Relaxed structures: Pnma P2O5(100) on Pm-3m SrTiO3(110)

2 cells of P2O5(100) on 3 of SrTiO3(110), with [001] along [1-11]; the film is strained by −2.2% and −4.7% in the plane and +2.8% along its normal. The learned potential PET-MAD placed the film on the substrate, for up to three pairs of terminations. DFT then relaxed up to 6 Å on each side of the interface, with the rest of the substrate held and the rest of the film rigid, and the same atoms of each slab alone.

The interface (143 O, 32 P, 21 Sr and 21 Ti atoms), relaxed in r2SCAN+rVV10:
217
Lattice="3.902 5.5182 0 -7.804 5.5182 0 0 0 51.84" pbc="T T F"
O -5.85 4.438 6.561
O -1.948 4.438 6.561
O 1.954 4.438 6.561
O 0.002 2.602 7.467
O -3.9 8.12 7.467
O 0.002 8.12 7.467
Sr 0.002 0.075 7.643
Ti -1.95 3.034 7.59
Ti 1.952 3.034 7.59
Sr -3.901 5.593 7.643
Sr 0.001 5.593 7.643
Ti -1.95 8.552 7.59
O -5.852 6.721 8.88
O -1.95 6.721 8.88
O 1.952 6.721 8.88
O -1.952 3.964 9.14
O 1.951 3.964 9.14
O -1.952 9.482 9.14
Sr -3.901 2.793 10.414
Sr 0.001 2.793 10.414
O -3.902 5.501 10.375
O 0 5.502 10.375
Ti -5.851 5.583 10.367
Ti -1.949 5.583 10.367
Ti 1.953 5.583 10.367
Sr -3.901 8.312 10.414
O -3.902 11.02 10.375
O -1.951 1.38 11.76
O -5.853 4.139 11.76
O -1.951 4.139 11.76
O 1.951 4.139 11.76
O -5.853 6.898 11.76
O -1.951 6.898 11.76
Sr 0 0 13.14
O -3.902 2.759 13.14
Ti -1.951 2.759 13.14
O 0 2.759 13.14
Ti 1.951 2.759 13.14
Sr -3.902 5.518 13.14
Sr 0 5.518 13.14
O -3.902 8.277 13.14
Ti -1.951 8.277 13.14
O -1.951 1.38 14.519
O -5.853 4.139 14.519
O -1.951 4.139 14.519
O 1.951 4.139 14.519
O -5.853 6.898 14.519
O -1.951 6.898 14.519
O 0 0 15.899
Sr -3.902 2.759 15.899
Sr 0 2.759 15.899
Ti -5.853 5.518 15.899
O -3.902 5.518 15.899
Ti -1.951 5.518 15.899
O 0 5.518 15.899
Ti 1.951 5.518 15.899
Sr -3.902 8.277 15.899
O -1.951 1.38 17.278
O -5.853 4.139 17.278
O -1.951 4.139 17.278
O 1.951 4.139 17.278
O -5.853 6.898 17.278
O -1.951 6.898 17.278
Sr 0 0 18.658
O -3.902 2.759 18.658
Ti -1.951 2.759 18.658
O 0 2.759 18.658
Ti 1.951 2.759 18.658
Sr -3.902 5.518 18.658
Sr 0 5.518 18.658
O -3.902 8.277 18.658
Ti -1.951 8.277 18.658
O -5.854 4.189 19.942
O -1.934 4.143 20.046
O 1.949 4.215 19.959
O -1.945 1.421 20.099
O -1.922 6.937 20.098
O -5.861 6.963 20.081
Sr -3.87 2.788 21.365
Sr -0.009 2.758 21.433
O 0.016 5.529 21.434
Ti 1.955 5.489 21.379
Ti -5.86 5.58 21.429
O -3.874 5.558 21.39
Ti -1.946 5.593 21.445
Sr -3.884 8.323 21.399
O -3.907 11.012 21.419
O 1.905 4.016 22.595
O -1.81 9.493 22.557
O -1.969 4.043 22.835
O -5.88 6.734 22.874
O -1.905 6.728 22.944
O 1.978 6.796 22.987
O -3.853 8.349 23.97
Ti -1.963 2.759 24.135
Sr -3.957 5.697 24.069
Ti -1.949 8.55 24.124
O 0.016 2.724 24.192
Ti 1.96 3.036 24.205
Sr 0.03 5.58 24.162
Sr 0.005 0.088 24.326
O 0.049 8.174 24.275
O -5.806 4.425 25.142
O 1.922 4.431 25.21
O -1.766 4.431 25.611
O -5.434 7.213 25.742
O -1.849 1.687 26.033
O -2.908 6.505 26.374
P -2.401 5.162 26.755
O 0.307 1.083 26.888
P -5.992 6.837 27.047
P -1.088 1.811 27.316
O -3.537 4.201 27.349
O -5.555 5.461 27.528
O -3.978 9.522 27.493
O -0.062 7.228 27.709
O -0.731 3.012 28.047
O -1.523 5.232 28.058
O -5.678 7.769 28.262
O 2.326 6.199 28.359
P -4.507 4.768 28.453
P -4.599 8.887 28.627
P -0.64 6.33 28.683
O -1.508 9.087 28.851
O -3.932 5.598 29.481
O 2.322 4.164 29.647
O 0.331 5.488 29.584
P 1.893 5.677 29.748
O -3.632 8.186 29.658
O -1.588 6.894 29.812
P -2.119 8.334 30.073
O -6.857 5.71 30.231
O -3.033 2.96 30.251
O 2.268 6.264 31.026
O -1.868 8.83 31.415
P -2.694 3.397 31.591
P -6.59 6.151 31.589
O 0.764 2.095 31.922
O -1.174 3.492 31.948
O -3.137 4.854 31.922
O -5.076 6.251 31.948
O -0.753 6.113 32.204
O -4.655 8.872 32.204
O -3.248 2.628 32.833
O -7.15 5.388 32.833
P -0.199 2.78 32.947
P -4.101 5.539 32.947
P -0.197 6.913 33.265
P -4.099 9.673 33.265
O 0.654 4.008 33.38
O -3.248 6.767 33.38
O -0.755 1.981 34.009
O -4.657 4.74 34.009
O 2.732 4.862 34.271
O 0.773 6.232 34.289
O -1.17 7.621 34.271
O -3.129 8.992 34.289
P 1.215 4.776 34.613
P -2.687 7.535 34.613
O -1.69 4.811 34.895
O -5.592 7.57 34.895
O 0.922 4.344 35.967
O -2.98 7.103 35.967
P -1.97 4.37 36.249
P -5.872 7.129 36.249
O 0.417 1.518 36.596
O -1.523 2.915 36.571
O -3.485 4.277 36.596
O -5.425 5.675 36.571
O -0.004 7.166 36.854
O -3.906 9.925 36.854
O -1.415 5.144 37.481
O -5.316 7.903 37.481
P -0.557 2.232 37.597
P -4.459 4.991 37.597
P -0.558 6.368 37.917
P -4.46 9.127 37.917
O -1.412 1.003 38.032
O -5.314 3.762 38.032
O 0 3.032 38.657
O -3.901 5.791 38.657
O 2.383 4.295 38.943
O 0.417 5.651 38.913
O -1.519 7.054 38.943
O -3.485 8.41 38.913
P 1.933 5.752 39.269
P -1.969 8.511 39.269
O -2.937 3.015 39.56
O -6.839 5.774 39.56
O 2.238 6.206 40.615
O -1.664 8.965 40.615
P -2.584 3.506 40.882
P -6.486 6.265 40.882
O 0.899 2.225 41.158
O -1.05 3.599 41.152
O -3.003 4.984 41.158
O -4.952 6.358 41.152
O -0.641 6.26 41.59
O -4.543 9.019 41.59
O -3.098 2.776 42.173
P -0.056 2.944 42.184
O -7 5.535 42.173
P -3.958 5.703 42.184
O 0.818 4.189 42.567
O -3.084 6.948 42.567
P -0.067 7.076 42.633
P -3.969 9.835 42.633
O -0.601 2.179 43.276
O -4.503 4.938 43.276
O 2.853 4.999 43.654
O 0.881 6.373 43.674
O -1.049 7.758 43.654
O -3.021 9.132 43.674
P 1.302 4.872 43.916
P -2.6 7.631 43.916
O 0.909 4.284 45.166
O -2.993 7.043 45.166

The strained slab of Pnma P2O5(100) alone (80 O and 32 P atoms), relaxed in r2SCAN+rVV10:
112
Lattice="3.902 5.5182 0 -7.804 5.5182 0 0 0 33.6" pbc="T T F"
O -1.484 5.285 7.08
O -5.387 8.044 7.08
P -1.901 4.704 8.326
P -5.803 7.463 8.325
O 0.447 1.837 8.57
O -1.495 3.201 8.577
O -3.455 4.596 8.57
O -5.397 5.961 8.577
O 0.004 7.398 8.967
O -3.898 10.157 8.967
P -0.531 2.504 9.602
P -4.433 5.263 9.602
O -1.419 5.388 9.679
O -5.321 8.147 9.679
O -1.392 1.279 10.065
O -5.294 4.038 10.065
P -0.538 6.629 10.059
P -4.44 9.388 10.059
O 0.046 3.318 10.646
O -3.857 6.077 10.646
O 2.415 4.59 11.088
O 0.459 5.971 11.083
O -1.487 7.349 11.088
O -3.443 8.73 11.083
P 1.994 6.071 11.358
P -1.908 8.83 11.358
O -2.834 3.368 11.614
O -6.736 6.127 11.614
O 2.341 6.563 12.682
O -1.561 9.322 12.682
P -2.528 3.818 12.962
P -6.43 6.578 12.962
O 0.928 2.519 13.29
O -1.011 3.917 13.317
O -2.974 5.278 13.29
O -4.913 6.676 13.317
O -0.589 6.537 13.572
O -4.491 9.296 13.572
O -3.085 3.053 14.202
O -6.987 5.812 14.202
P -0.036 3.204 14.316
P -3.938 5.963 14.316
P -0.034 7.338 14.634
P -3.936 10.097 14.634
O 0.817 4.432 14.749
O -3.085 7.191 14.749
O -0.592 2.405 15.377
O -4.494 5.164 15.377
O 2.895 5.286 15.64
O -1.007 8.046 15.64
O 0.936 6.657 15.658
O -2.966 9.416 15.658
P 1.379 5.2 15.982
P -2.523 7.959 15.982
O -1.527 5.235 16.264
O -5.429 7.994 16.264
O 1.086 4.768 17.336
O -2.816 7.527 17.336
P -1.806 4.794 17.618
P -5.708 7.553 17.618
O -1.36 3.34 17.939
O -5.262 6.099 17.939
O 0.581 1.942 17.965
O -3.321 4.701 17.965
O 0.16 7.59 18.223
O -3.742 10.35 18.223
O -1.251 5.568 18.85
O -5.153 8.327 18.85
P -0.393 2.656 18.966
P -4.295 5.415 18.966
P -0.394 6.792 19.286
P -4.296 9.551 19.286
O -1.249 1.427 19.401
O -5.151 4.186 19.401
O 0.164 3.456 20.025
O -3.738 6.215 20.025
O 2.546 4.719 20.311
O 0.58 6.075 20.282
O -1.356 7.478 20.311
O -3.321 8.834 20.282
P 2.097 6.176 20.638
P -1.805 8.935 20.638
O -2.773 3.439 20.929
O -6.675 6.199 20.929
O -1.501 1.112 21.984
O -5.403 3.871 21.984
P -2.42 3.93 22.251
P -6.322 6.689 22.251
O 1.062 2.649 22.527
O -0.886 4.023 22.521
O -2.84 5.408 22.527
O -4.788 6.782 22.521
O -0.477 6.684 22.959
O -4.379 9.443 22.959
O -2.935 3.2 23.541
O -6.837 5.959 23.541
P 0.108 3.368 23.553
P -3.795 6.128 23.553
O 0.981 4.613 23.936
O -2.921 7.372 23.936
P 0.096 7.5 24.002
P -3.805 10.26 24.002
O -0.438 2.603 24.645
O -4.34 5.362 24.645
O 3.017 5.423 25.022
O 1.044 6.797 25.043
O -0.885 8.182 25.022
O -2.858 9.556 25.043
P 1.466 5.296 25.285
P -2.436 8.055 25.285
O 1.073 4.708 26.535
O -2.829 7.467 26.535
